Relaxed structures from a DFT study of a proton bound to O at the head-to-tail 90° domain wall on (101) in tetragonal PbTiO3

They can include metastable forms and reference structures, such as a clean host or a free molecule. Learned potentials proposed many of the starting structures, and made any amorphous part.

The defect with the wall at one place (HO156Pb52Ti52, charge +1), relaxed in r2SCAN+rVV10:
261
Lattice="5.7218 7.7498 0 -5.7218 7.7498 0 3.1135 -0.0001 37.0891" pbc="T T T"
O 1.318 1.936 0.414
O 1.318 5.811 0.414
O 1.318 9.686 0.414
O 1.318 13.561 0.414
O -1.534 5.811 0.471
O 4.188 5.811 0.471
O -1.534 9.686 0.471
O 4.188 9.686 0.471
O -0.083 3.873 1.838
O -0.083 7.748 1.838
O 5.639 7.748 1.838
O -0.083 11.623 1.838
Ti -0.271 1.936 2.092
Ti -0.271 5.811 2.092
Ti -0.271 9.686 2.092
Ti -0.271 13.561 2.092
Pb 2.492 3.873 2.218
Pb -3.23 7.748 2.218
Pb 2.492 7.748 2.218
Pb 2.492 11.624 2.218
O 1.268 1.936 3.272
O -1.592 5.811 3.286
O 1.268 5.811 3.272
O 4.129 5.811 3.286
O -1.592 9.686 3.286
O 1.268 9.686 3.272
O 4.129 9.686 3.286
O 1.268 13.561 3.272
O 2.588 3.873 4.689
O -3.134 7.748 4.688
O 2.587 7.748 4.689
O 2.588 11.624 4.689
Ti -3.387 5.811 4.95
Ti 2.335 5.811 4.949
Ti -3.387 9.686 4.95
Ti 2.335 9.686 4.949
Pb -0.643 3.873 5.052
Pb -0.643 7.748 5.051
Pb 5.079 7.748 5.053
Pb -0.643 11.624 5.052
O 1.03 1.936 6.135
O -1.824 5.811 6.125
O 1.029 5.811 6.134
O 3.898 5.811 6.126
O -1.824 9.686 6.125
O 1.029 9.686 6.134
O 3.898 9.686 6.126
O 1.03 13.561 6.135
O -0.514 3.873 7.551
O -0.512 7.748 7.55
O 5.208 7.748 7.552
O -0.514 11.623 7.551
Ti -0.776 5.811 7.797
Ti 4.945 5.811 7.799
Ti -0.776 9.685 7.797
Ti 4.945 9.686 7.799
Pb 1.964 3.871 7.912
Pb -3.758 7.748 7.915
Pb 1.965 7.748 7.91
Pb 1.964 11.626 7.912
O 0.795 1.936 8.982
O -2.075 5.812 8.99
O 0.796 5.81 8.979
O 3.645 5.811 8.99
O -2.075 9.685 8.99
O 0.796 9.687 8.979
O 3.645 9.686 8.99
O 0.795 13.56 8.982
O 2.102 3.872 10.407
O -3.624 7.748 10.408
O 2.104 7.748 10.403
O 2.102 11.624 10.407
Ti 1.835 1.936 10.659
Pb -1.146 3.883 10.746
Ti 1.839 5.81 10.65
Pb 4.575 7.748 10.746
Ti 1.839 9.687 10.65
Pb -1.146 11.614 10.746
Ti 1.835 13.561 10.659
Pb -1.15 7.748 10.751
O -2.309 5.812 11.831
O 0.538 5.813 11.842
O 3.419 5.813 11.827
O -2.308 9.685 11.831
O 0.538 9.684 11.842
O 3.419 9.684 11.827
O 0.532 1.937 11.851
O 0.532 13.56 11.851
O -0.997 3.874 13.253
O -0.996 7.748 13.258
O 4.732 7.748 13.269
O -0.997 11.623 13.253
Ti -1.242 5.81 13.5
Ti 4.49 5.802 13.479
Ti -1.242 9.687 13.5
Ti 4.49 9.695 13.479
Pb 1.486 3.872 13.613
Pb -4.234 7.748 13.613
Pb 1.457 7.748 13.585
Pb 1.486 11.625 13.613
O 0.325 1.943 14.683
O -2.547 5.808 14.698
O 0.32 5.805 14.683
O 3.182 5.819 14.692
O -2.547 9.689 14.698
O 0.32 9.691 14.683
O 3.182 9.677 14.692
O 0.325 13.554 14.683
O 1.646 3.875 16.099
O -4.088 7.748 16.095
O 1.645 7.748 16.071
O 1.646 11.622 16.099
Pb 4.051 7.749 16.222
Ti 1.429 1.925 16.376
Pb 4.154 3.86 16.4
Ti 1.442 5.796 16.375
Pb -1.556 7.749 16.408
Ti 1.442 9.701 16.375
Pb 4.154 11.637 16.4
Ti 1.429 13.572 16.376
O -2.756 5.816 17.506
O 2.968 5.825 17.503
O -2.756 9.68 17.506
O 2.968 9.671 17.503
O 0.096 1.939 17.579
O 0.09 5.819 17.568
O 0.09 9.678 17.568
O 0.096 13.558 17.579
H 5.347 7.748 18.349
O 4.361 3.845 18.931
O -1.35 7.748 18.935
O 4.544 7.748 18.895
O 4.361 11.652 18.931
Ti 4.516 5.689 19.201
Ti -1.166 5.826 19.18
Ti -1.166 9.671 19.18
Ti 4.517 9.808 19.201
Pb 1.724 3.822 19.325
Pb 1.691 7.749 19.321
Pb 1.724 11.676 19.325
Pb -3.818 7.749 19.374
O 3.037 5.879 20.348
O 3.037 9.618 20.348
O 3.022 1.922 20.366
O 5.871 5.729 20.369
O 0.171 5.82 20.358
O 0.171 9.676 20.358
O 5.871 9.768 20.369
O 3.022 13.575 20.366
O 1.735 3.887 21.764
O 1.674 7.748 21.774
O 7.416 7.748 21.785
O 1.735 11.61 21.764
Ti 1.937 1.946 22.073
Ti 1.939 5.818 22.06
Ti 1.939 9.679 22.06
Ti 1.937 13.551 22.073
Pb -0.817 3.879 22.203
Pb -0.813 7.749 22.207
Pb 4.914 7.749 22.17
Pb -0.817 11.618 22.203
O 3.255 1.937 23.236
O 0.394 5.806 23.229
O 3.264 5.824 23.218
O 6.113 5.793 23.223
O 0.394 9.691 23.229
O 3.264 9.674 23.218
O 6.113 9.704 23.223
O 3.255 13.56 23.236
O 4.821 7.749 24.631
O 4.804 3.874 24.654
O -0.908 7.748 24.65
O 4.804 11.623 24.654
Ti -0.666 5.81 24.935
Ti 5.054 5.814 24.929
Ti -0.666 9.687 24.935
Ti 5.054 9.683 24.929
Pb 2.305 3.874 25.063
Pb -3.418 7.748 25.063
Pb 2.306 7.748 25.056
Pb 2.305 11.623 25.063
O 3.497 1.934 26.094
O 0.649 5.81 26.102
O 3.497 5.819 26.088
O 6.37 5.813 26.096
O 0.649 9.687 26.102
O 3.497 9.678 26.088
O 6.37 9.684 26.096
O 3.497 13.563 26.094
O 2.2 3.874 27.514
O 2.194 7.748 27.517
O 7.918 7.748 27.519
O 2.2 11.623 27.514
Ti 2.445 1.936 27.795
Ti 2.443 5.812 27.794
Ti 2.443 9.685 27.794
Ti 2.445 13.561 27.795
Pb -0.304 3.872 27.921
Pb -0.304 7.748 27.921
Pb 5.418 7.748 27.922
Pb -0.304 11.624 27.921
O 3.758 1.937 28.966
O 0.884 5.809 28.957
O 3.758 5.812 28.963
O 6.606 5.809 28.956
O 0.884 9.688 28.957
O 3.758 9.685 28.963
O 6.606 9.688 28.956
O 3.758 13.56 28.966
O 5.304 3.874 30.382
O -0.416 7.748 30.382
O 5.306 7.748 30.38
O 5.304 11.623 30.382
Ti -0.169 5.811 30.656
Ti 5.553 5.811 30.656
Ti -0.169 9.686 30.656
Ti 5.553 9.686 30.656
Pb 2.809 3.874 30.777
Pb -2.913 7.748 30.778
Pb 2.809 7.748 30.777
Pb 2.809 11.623 30.777
O 3.991 1.936 31.821
O 1.145 5.811 31.828
O 3.991 5.812 31.82
O 6.867 5.811 31.828
O 1.145 9.686 31.828
O 3.991 9.685 31.82
O 6.867 9.686 31.828
O 3.991 13.561 31.821
O 2.687 3.874 33.244
O 2.686 7.748 33.245
O 8.408 7.748 33.245
O 2.687 11.623 33.244
Ti 2.925 1.936 33.515
Ti 2.925 5.811 33.514
Ti 2.925 9.686 33.514
Ti 2.925 13.561 33.515
Pb 0.188 3.873 33.626
Pb 0.188 7.748 33.626
Pb 5.91 7.748 33.626
Pb 0.188 11.623 33.626
O 4.243 1.936 34.694
O 1.366 5.811 34.677
O 4.243 5.811 34.694
O 7.087 5.811 34.677
O 1.366 9.686 34.677
O 4.243 9.686 34.694
O 7.087 9.686 34.677
O 4.243 13.561 34.694
O 5.764 3.873 36.087
O 0.043 7.748 36.087
O 5.765 7.748 36.087
O 5.764 11.623 36.087
Ti 0.219 5.811 36.367
Ti 5.941 5.811 36.367
Ti 0.219 9.686 36.367
Ti 5.941 9.686 36.367
Pb 3.197 3.873 36.451
Pb -2.524 7.748 36.451
Pb 3.197 7.748 36.451
Pb 3.197 11.623 36.451
